Relaxed structures: In0.8125Ga0.1875As/In0.5625Al0.1875Ga0.25As0.8125Sb0.1875 on In0.75Al0.25As(001)

Each layer is strained to the substrate's lattice, and an alloy is one quasirandom cell.

Bulk In0.5625Al0.1875Ga0.25As0.8125Sb0.1875, strained in its (001) plane (3 Al, 13 As, 4 Ga, 9 In and 3 Sb atoms), relaxed in r2SCAN+rVV10:
32
Lattice="8.4584 0 0 0 8.4584 0 0 0 11.9476" pbc="T T T"
In 4.215 4.285 0.656
Al 4.218 8.418 0.681
In 0.03 0.017 0.796
In 0.032 4.204 0.805
As 6.199 8.455 2.123
As 6.297 4.215 2.23
As 2.28 8.358 2.218
As 2.184 4.321 2.324
In 2.254 2.084 3.737
In 6.195 2.077 3.736
Ga 2.256 6.368 3.713
In 6.214 6.366 3.702
Sb 0.09 6.444 5.179
Sb 8.452 2.022 5.339
As 4.143 6.348 5.316
As 4.224 2.118 5.461
Ga 4.206 4.27 6.737
Al 4.21 8.429 6.721
In 0.006 4.295 6.902
Al 0.01 8.396 6.908
As 2.165 8.378 8.148
As 6.287 8.365 8.126
As 6.181 4.32 8.239
As 2.266 4.314 8.261
Ga 2.256 6.383 9.603
Ga 6.196 6.38 9.598
In 2.162 2.081 9.681
In 6.287 2.08 9.686
Sb 8.457 6.335 10.977
As 4.226 6.464 11.093
As 0.009 2.114 11.179
As 4.211 2.007 11.288

A superlattice of the two layers (4 Al, 43 As, 10 Ga, 34 In and 5 Sb atoms), relaxed in r2SCAN:
96
Lattice="8.4584 0 0 0 8.4584 0 0 0 36.002" pbc="T T T"
Ga 4.222 4.273 0.747
In 4.226 8.407 0.753
In 8.441 4.272 0.861
In 8.441 8.401 0.987
As 2.233 4.236 2.212
As 6.209 4.35 2.27
As 6.259 8.329 2.428
As 2.18 8.451 2.373
In 2.181 2.164 3.812
In 6.28 2.155 3.765
In 2.166 6.292 3.828
Ga 6.27 6.291 3.822
As 8.448 2.118 5.237
As 8.35 6.322 5.175
As 4.32 6.239 5.344
As 4.245 2.213 5.409
Ga 4.255 4.239 6.795
In 8.441 4.236 6.758
In 4.247 8.441 6.803
In 8.435 8.436 6.761
As 2.211 4.239 8.183
As 6.255 4.225 8.218
As 6.343 0.001 8.346
As 2.112 8.453 8.311
In 2.158 2.163 9.81
In 6.311 2.16 9.819
In 2.157 6.3 9.803
In 6.309 6.296 9.81
As 8.454 2.152 11.307
As 0.002 6.304 11.281
As 4.245 2.221 11.431
As 4.235 6.243 11.406
In 4.255 8.448 12.843
In 8.43 8.443 12.778
Ga 4.254 4.248 12.858
In 8.437 4.243 12.881
As 2.093 0.003 14.287
As 2.227 4.231 14.258
As 6.237 4.313 14.362
As 6.364 8.375 14.395
In 2.14 2.118 15.8
In 2.136 6.345 15.799
Ga 6.314 6.346 15.797
In 6.323 2.116 15.854
As 8.359 6.318 17.201
As 0.028 2.14 17.338
As 4.325 6.442 17.267
As 4.204 2.017 17.394
Al 4.239 8.424 18.737
In 0.011 4.276 18.847
In 4.235 4.267 18.751
In 0.011 8.414 18.793
As 6.213 0.007 20.172
As 2.267 8.341 20.225
As 6.31 4.216 20.31
As 2.168 4.342 20.358
In 2.231 2.079 21.736
Ga 2.262 6.377 21.747
In 6.208 6.379 21.749
In 6.221 2.072 21.791
Sb 0.093 6.458 23.207
Sb 0.01 2.026 23.386
As 4.138 6.355 23.352
As 4.209 2.12 23.461
Al 4.206 8.44 24.735
Ga 4.202 4.266 24.756
In 0.008 4.311 24.924
Al 0.013 8.398 24.938
As 6.284 8.371 26.134
As 2.168 8.382 26.161
As 2.267 4.315 26.283
As 6.181 4.321 26.254
Ga 2.259 6.39 27.61
Ga 6.191 6.388 27.604
In 2.161 2.078 27.693
In 6.289 2.078 27.696
Sb -0.001 6.35 28.975
As 4.224 6.473 29.096
As 0.01 2.1 29.185
As 4.212 1.999 29.292
In 4.213 4.286 30.582
Al 4.216 8.416 30.641
In 0.039 4.205 30.724
In 0.035 0.013 30.765
As 6.303 4.226 32.13
As 6.194 8.444 32.081
As 2.182 4.31 32.241
As 2.289 8.36 32.191
In 6.19 2.102 33.636
Ga 2.257 6.337 33.645
In 6.228 6.342 33.644
In 2.255 2.102 33.697
Sb 0.102 6.388 35.117
Sb 8.423 2.06 35.244
As 4.145 6.246 35.231
As 4.253 2.205 35.385
